Relaxed structures: Ga2S2Se

Hydrostatic pressure was applied to Ga2S2Se. The atoms and the lattice relaxed at each pressure.

Ga2S2Se (P-3m1), at 4 GPa, relaxed in PBE+D3(BJ) (GPAW) (doubtful):
{"group": "P-3m1", "cell": {"a": 3.611, "c": 9.238}, "sites": [["Ga", "2c", 0, 0, 0.2518], ["S", "2d", "1/3", "2/3", 0.8612], ["Se", "1b", 0, 0, 0.5]]}
